Relaxed structures: amorphous Ge24Si12Se64

A learned potential made each cell by melting and quenching, and set its density. DFT then relaxed only the atoms.

A cell of the glass (Ge19Se51Si10), relaxed in r2SCAN-D3:
80
Lattice="13.5829 0 0 0 13.5829 0 0 0 13.5829" pbc="T T T"
Se 5.026 7.92 0.082
Ge 10.304 3.721 0.178
Se 6.885 4.617 0.337
Se 8.741 1.965 0.948
Se 8.669 7.964 0.956
Se 1.364 0.527 1.155
Ge 8.998 5.549 1.298
Se 11.169 12.813 1.599
Se 12.057 3.065 1.739
Si 6.467 8.222 1.797
Si 10.589 1.407 2.05
Se 4.178 2.872 2.504
Se 6.342 10.32 2.508
Se 2.257 6.118 2.635
Se 11.783 9.089 2.733
Si 2.562 1.331 2.934
Se 6.182 6.606 3.418
Ge 9.487 8.204 3.523
Se 9.652 5.689 3.57
Se 6.826 0.802 3.727
Si 2.767 4.2 3.78
Se 3.254 12.906 3.772
Ge 11.082 12.504 3.925
Ge 3.915 6.943 4.165
Se 1.214 2.597 4.297
Se 10.426 1.237 4.457
Se 9.142 11.503 4.846
Ge 6.307 9.451 4.896
Ge 12.435 9.649 4.885
Si 8.418 0.057 5.126
Se 3.828 9.072 5.054
Se 13.014 11.944 5.098
Ge 5.089 13.466 5.133
Se 7.344 3.845 5.567
Se 3.674 5.077 5.661
Se 12.999 5.232 6.033
Se 0.767 8.708 5.958
Se 5.976 11.608 6.207
Se 10.727 8.716 6.348
Ge 10.568 4.048 6.379
Se 4.553 1.551 6.748
Ge 12.628 7.446 6.93
Si 6.683 2.276 7.086
Se 8.292 0.645 7.31
Si 7.521 5.007 7.533
Se 6.111 6.801 7.459
Se 9.592 5.771 7.931
Se 11.781 2.728 8.218
Ge 13.176 4.543 8.354
Se 8.145 10.373 8.679
Se 6.786 3.413 9.034
Se 12.559 6.816 9.251
Se 5.104 12.79 9.523
Se 1.565 4.236 9.622
Se 4.61 9.178 9.665
Ge 5.854 7.159 9.755
Ge 1.493 7.691 9.752
Se 0.757 10.344 9.81
Ge 6.276 10.8 10.074
Se 10.933 12.436 10.56
Ge 9.303 10.694 10.715
Se 4.639 5.558 11.022
Se 1.867 0.499 11.108
Se 7.779 7.119 11.132
Ge 10.782 3.751 11.264
Ge 12.365 10.7 11.269
Se 10.777 8.953 11.387
Se 12.602 2.017 11.567
Si 0.358 3.814 11.607
Ge 3.945 13.052 11.56
Se 12.495 5.494 12.047
Ge 1.72 10.074 12.062
Se 7.436 11.007 12.149
Se 1.584 7.736 12.209
Si 6.165 6.276 12.576
Se 3.757 11.034 12.809
Si 2.501 1.56 13.049
Se 4.755 1.128 13.066
Se 2.1 3.813 13.098
Se 13.55 11.127 13.248

A cell of the glass (Ge19Se51Si9), relaxed in r2SCAN-D3:
79
Lattice="13.5351 0 0 0 13.5351 0 0 0 13.5351" pbc="T T T"
Ge 10.96 8.152 0.374
Se 1.139 5.385 0.516
Se 8.929 5.02 0.741
Ge 3.728 11.824 0.739
Se 8.68 7.342 0.783
Ge 6.679 11.055 0.752
Si 10.113 11.695 0.837
Se 5.66 13.193 0.991
Ge 13.457 13.307 1.091
Se 4.76 9.722 1.165
Si 5.285 3.757 1.423
Se 4.7 5.958 1.439
Se 13.506 2.017 1.891
Ge 12.973 7.964 1.963
Se 3.558 2.414 2.095
Se 1.773 12.001 2.051
Se 8.533 10.618 2.163
Se 11.635 12.43 2.392
Se 11.657 6.025 2.936
Se 6.819 3.175 3.047
Si 4.879 6.26 3.703
Si 4.784 2.753 4.022
Se 12.431 9.363 3.951
Se 6.979 7.076 4.061
Ge 13.138 4.389 4.419
Se 3.61 7.952 4.559
Si 12.028 7.331 4.797
Se 5.778 10.811 4.898
Se 4.091 4.636 5.085
Si 5.707 8.561 5.227
Se 10.924 3.535 5.273
Se 4.845 0.947 5.41
Se 0.091 6.291 5.982
Se 10.073 7.48 6.012
Se 1.512 12.636 6.315
Se 1.484 2.995 6.482
Ge 2.775 1.106 6.585
Ge 10.073 5.136 6.702
Si 6.339 10.661 7.104
Se 7.814 4.618 7.248
Se 11.586 10.805 7.241
Se 6.509 8.41 7.367
Se 8.059 12.083 7.434
Ge 11.465 8.435 8.188
Se 4.542 11.465 8.234
Si 9.761 11.024 8.526
Ge 1.29 12.849 8.658
Se 10.985 5.205 8.903
Se 3.158 0.896 9.004
Ge 1.872 3.393 9.025
Se 4.104 4.487 8.967
Se 13.048 0.841 9.159
Ge 8.707 4.748 9.422
Se 9.373 9.012 9.428
Se 0.863 10.594 9.44
Se 10.252 12.619 10.119
Se 1.313 6.324 10.155
Se 6.358 0.025 10.632
Ge 5.297 11.323 10.577
Se 4.437 8.825 10.743
Se 8.653 2.83 10.809
Se 7.504 6.25 10.841
Ge 3.661 5.835 10.894
Ge 2.355 9.811 11.181
Si 13.501 1.27 11.343
Ge 8.331 12.631 11.457
Se 12.143 2.999 11.948
Se 3.195 12.03 11.876
Se 11.59 6.841 11.973
Se 7.362 10.432 11.974
Se 2.026 2.042 12.06
Ge 0.384 6.825 12.243
Ge 7.697 4.41 12.319
Se 13.113 12.794 12.359
Se 10.769 10.279 12.741
Se 5.701 3.195 12.816
Se 1.206 8.917 13.106
Ge 0.448 3.238 13.424
Se 9.153 0.053 13.486

A cell of the glass (Ge19Se51Si10), relaxed in r2SCAN-D3:
80
Lattice="13.5829 0 0 0 13.5829 0 0 0 13.5829" pbc="T T T"
Si 12.764 7.358 0.245
Se 11.797 5.291 0.358
Se 8.16 0.638 0.473
Se 8.868 10.465 0.516
Se 2.579 3.15 0.713
Se 1.366 7.216 1.003
Se 12.659 1.379 1.212
Se 6.347 3.413 1.443
Se 8.333 6.781 1.464
Se 11.454 8.662 1.588
Ge 13.011 10.477 1.645
Se 4.573 0.039 1.842
Si 6.772 13.354 2.044
Se 7.093 11.044 2.149
Ge 0.898 2.523 2.235
Ge 10.275 5.494 2.168
Ge 4.169 3.806 2.358
Ge 6.717 5.469 2.633
Se 4.455 6.194 2.587
Ge 1.204 9.009 2.58
Se 9.689 3.285 2.749
Si 12.791 0.24 3.21
Se 11.87 11.764 3.243
Se 1.484 0.532 3.571
Se 3.139 10.029 3.551
Se 0.36 4.162 3.754
Se 7.307 0.636 4.09
Ge 4.626 0.412 4.336
Se 10.812 6.275 4.366
Se 4.011 2.838 4.48
Ge 8.365 11.869 4.549
Se 0.394 8.048 4.586
Ge 9.333 4.453 4.791
Se 7.105 5.227 4.934
Se 11.858 1.114 5.033
Ge 0.51 2.3 5.463
Si 1.964 9.476 5.451
Se 6.452 10.634 5.567
Se 10.651 9.73 6.158
Se 0.867 11.316 6.268
Se 9.571 2.964 6.607
Se 3.42 8.631 6.997
Ge 12.714 10.061 7.309
Se 8.764 12.919 7.27
Se 13.063 4.26 7.64
Si 6.984 11.457 7.596
Si 9.857 10.965 7.911
Se 13.375 7.904 7.978
Se 3.732 2.321 8.206
Ge 10.749 4.16 8.245
Se 6.816 4.307 8.301
Se 4.977 12.226 8.362
Se 0.531 0.652 8.627
Se 9.822 6.274 8.813
Ge 1.89 8.666 8.85
Se 8.092 9.982 8.961
Se 11.773 11.306 9.108
Si 13.188 2.639 9.295
Ge 4.486 6.108 9.512
Ge 5.475 2.96 9.691
Si 2.288 1.552 9.795
Si 7.95 5.49 9.912
Se 1.554 10.711 9.909
Se 11.016 2.564 9.988
Si 5.347 13.145 10.431
Se 6.889 1.231 10.45
Se 2.501 7.205 10.599
Se 6.606 7.229 10.579
Se 1.12 3.191 10.904
Se 3.321 0.219 11.337
Se 4.466 4.291 11.383
Se 10.038 12.725 11.354
Se 12.753 8.075 11.687
Se 8.381 4.337 11.785
Se 6.053 11.557 11.91
Ge 1.346 9.447 12.069
Ge 10.987 10.657 12.393
Ge 6.409 5.531 12.71
Ge 8.184 12.3 12.707
Se 13.198 11.572 13.113

A cell of the glass (Ge19Se50Si9), relaxed in r2SCAN-D3:
78
Lattice="13.4734 0 0 0 13.4734 0 0 0 13.4734" pbc="T T T"
Si 0.528 13.096 0.096
Se 2.836 13.122 0.1
Ge 7.749 12.574 0.236
Se 9.087 1.132 0.35
Se 7.959 4.63 0.263
Si 12.459 6.155 0.314
Ge 2.387 10.803 0.397
Ge 12.639 2.732 0.503
Se 1.068 7.157 0.656
Se 1.71 2.83 1.053
Se 9.268 11.008 1.204
Se 6.076 12.387 1.878
Ge 10.48 7.989 1.994
Se 5.52 2.732 2.102
Se 11.423 5.665 2.214
Se 4.754 6.54 2.215
Se 13.227 13.31 2.28
Se 2.533 10.09 2.648
Ge 2.35 5.504 2.731
Ge 0.793 8.444 2.719
Ge 1.295 1.513 2.927
Si 7.697 11.087 2.882
Se 12.18 9.465 2.961
Si 5.488 4.745 3.249
Se 6.726 9.175 3.669
Se 3.05 0.304 4
Ge 4.576 2.068 4.142
Se 7.553 5.024 4.221
Se 9.817 2.105 4.446
Se 0.058 2.939 4.455
Se 1.406 7.049 4.466
Se 8.689 11.923 4.763
Se 3.877 4.229 4.874
Si 7.943 3.068 5.359
Se 6.33 1.424 5.639
Ge 7.425 10.175 5.719
Se 12.231 12.859 5.667
Ge 10.929 1.249 6.39
Si 0.634 2.903 6.65
Se 8.705 8.496 6.803
Se 2.098 9.869 6.757
Se 5.74 11.53 6.763
Se 2.238 1.45 7.435
Se 8.506 3.642 7.469
Se 1.463 4.858 7.554
Se 12.095 2.846 7.713
Se 12.312 8.215 7.734
Ge 11.369 11.867 7.653
Ge 10.421 9.599 8.048
Ge 4.071 10.383 8.004
Se 9.649 0.025 8.056
Ge 7.074 2.008 8.593
Si 2.769 3.328 8.612
Se 5.032 3.951 8.584
Ge 0.533 9.698 8.567
Se 4.9 8.556 9.27
Se 13.101 11.8 9.27
Se 3.397 11.724 9.867
Se 9.645 10.055 10.295
Se 8.675 6.16 10.376
Se 9.001 2.569 10.485
Se 1.351 8.551 10.467
Si 3.396 9.579 10.675
Se 2.396 3.246 10.863
Ge 4.663 3.843 10.986
Ge 9.615 0.156 11.22
Se 7.283 12.466 11.463
Ge 9.414 8.068 11.58
Se 4.986 6.011 11.83
Se 5.59 1.893 11.942
Se 12.933 0.993 12.15
Se 12.673 4.581 12.24
Si 7.237 6.133 12.176
Ge 7.776 2.644 12.495
Se 4.021 9.39 12.836
Se 11.461 8.137 12.908
Se 0.186 10.918 12.988
Se 7.545 8.186 13.079

A cell of the glass (Ge19Se51Si10), relaxed in r2SCAN-D3:
80
Lattice="13.5829 0 0 0 13.5829 0 0 0 13.5829" pbc="T T T"
Se 2.431 2.643 0.038
Se 7.732 6.671 0.186
Se 8.015 13.568 0.218
Si 10.062 12.517 0.449
Se 0.86 5.791 0.605
Se 9.78 3.478 0.791
Si 7.774 4.538 0.969
Se 1.264 12.974 1.269
Si 12.731 7.121 1.359
Ge 0.489 1.928 1.553
Se 4.083 6.89 1.7
Se 13.208 9.305 1.917
Ge 3.993 2.918 2.126
Ge 6.382 6.91 2.118
Se 4.97 0.6 2.299
Se 10.571 12.499 2.622
Ge 2.853 0.037 2.957
Se 6.998 4.815 3.106
Se 7.04 8.836 3.347
Se 12 6.326 3.39
Ge 8.241 12.737 3.503
Se 1.931 2.081 3.712
Se 8.083 1.653 3.763
Ge 12.604 8.51 4.05
Se 3.236 11.745 4.513
Se 13.194 12.268 4.722
Se 10.567 9.596 4.864
Se 11.764 2.107 5.049
Si 9.563 1.508 5.407
Ge 6.961 7.77 5.454
Se 4.823 6.822 5.598
Se 0.771 8.551 5.667
Ge 1.202 10.886 5.695
Se 8.819 6.289 5.836
Se 9.312 12.835 5.917
Se 5.707 3.349 6.155
Ge 11.465 11.527 6.367
Si 3.468 12.884 6.643
Se 12.198 5.417 6.827
Ge 9.62 8.294 6.751
Se 5.668 13.193 6.879
Se 2.539 1.3 7.041
Se 7.586 9.471 7.023
Ge 11.379 3.187 7.116
Se 9.053 2.849 7.193
Si 5.011 5.219 7.262
Ge 4.84 1.762 7.688
Se 2.275 11.303 7.777
Se 2.941 4.963 8.142
Se 10.822 8.388 8.827
Se 12.475 2.277 8.998
Se 6.197 5.941 9.04
Ge 11.843 6.187 9.035
Ge 12.686 10.504 9.026
Se 3.249 8.397 9.158
Se 10.819 11.989 9.549
Si 3.994 6.373 9.684
Se 5.062 1.921 9.961
Se 10.056 5.063 10.095
Ge 3.895 13.18 10.153
Se 0.271 6.34 10.269
Si 11.063 3.08 10.606
Se 1.473 0.105 10.884
Se 9.265 1.715 10.956
Ge 3.752 10.048 11.041
Se 13.061 9.961 11.396
Si 11.382 11.402 11.666
Se 3.636 5.591 11.786
Se 5.761 8.885 12.05
Se 12.552 3.21 12.329
Ge 12.972 5.548 12.34
Se 4.672 13.123 12.571
Ge 2.55 0.344 12.885
Se 2.287 9.157 12.886
Se 11.879 13.295 12.893
Ge 4.035 7.649 12.998
Se 9.736 10.513 12.984
Si 8.506 2.089 13.094
Se 6.486 3.179 13.215
Se 11.264 6.94 13.208

A cell of the glass (Ge19Se50Si9), relaxed in r2SCAN-D3:
78
Lattice="13.4734 0 0 0 13.4734 0 0 0 13.4734" pbc="T T T"
Se 12.923 2.188 0.119
Se 9.682 0.258 0.312
Se 12.592 11.144 0.276
Se 8.582 6.869 0.353
Si 12.56 9 1.152
Si 10.603 6.817 1.42
Se 4.955 7.617 1.546
Se 1.282 8.728 1.698
Ge 3.826 3.879 1.95
Ge 7.246 8.045 1.881
Se 7.75 10.359 1.929
Se 11.035 4.663 2.087
Ge 2.472 0.17 2.351
Se 4.835 1.399 2.432
Se 3.696 11.488 2.518
Se 1.443 3.693 2.638
Se 11.09 8.523 2.854
Si 1.996 10.243 3.306
Se 7.477 7.51 4.169
Ge 7.823 9.848 4.244
Ge 10.451 4.295 4.36
Se 0.294 11.357 4.374
Se 4.464 4.311 4.717
Ge 4.724 1.92 4.777
Ge 2.161 3.54 4.84
Se 11.946 2.546 4.905
Se 8.165 3.709 4.867
Se 2.934 9.034 5.038
Se 9.326 0.142 5.203
Se 6.282 11.253 5.344
Se 2.585 1.265 5.543
Se 11.026 6.204 5.616
Se 9.757 10.174 5.567
Si 8.263 1.869 6.207
Ge 1.159 10.055 6.195
Ge 8.311 11.841 6.413
Se 1.226 4.78 6.588
Se 13.25 8.198 6.636
Se 6.068 1.367 6.675
Ge 12.742 3.471 6.951
Se 11.136 5.107 7.679
Se 1.589 11.61 8.012
Se 9.533 1.78 8.115
Se 4.791 9.587 8.205
Se 12.997 1.588 8.296
Se 11.665 11.239 8.529
Ge 12.108 8.895 8.577
Se 7.897 11.872 8.763
Se 9.864 8.174 8.925
Si 3.507 11.051 9.241
Se 7.85 4.991 9.379
Ge 1.584 2.265 9.477
Ge 9.636 10.481 9.511
Se 4.112 4.693 9.592
Si 8.635 2.91 9.872
Ge 3.845 7.938 9.93
Se 4.08 13.123 9.861
Se 0.134 8.477 10.326
Se 0.627 4.426 10.407
Ge 0.479 10.863 10.641
Se 6.794 1.837 10.686
Ge 6.099 4.108 10.708
Se 11.634 13.332 10.961
Se 5.974 7.992 11.183
Se 2.919 10.114 11.315
Se 10.272 3.387 11.435
Si 2.624 4.624 11.368
Se 9.4 10.361 11.885
Ge 1.169 1.474 11.983
Ge 4.25 12.208 12.233
Si 11.097 1.504 12.448
Se 2.643 6.512 12.629
Si 10.729 12.045 12.634
Se 3.115 2.813 12.694
Ge 5.015 6.695 12.861
Se 6.083 4.583 13.009
Se 12.124 7.24 13.234
Se 2.1 13.047 13.252
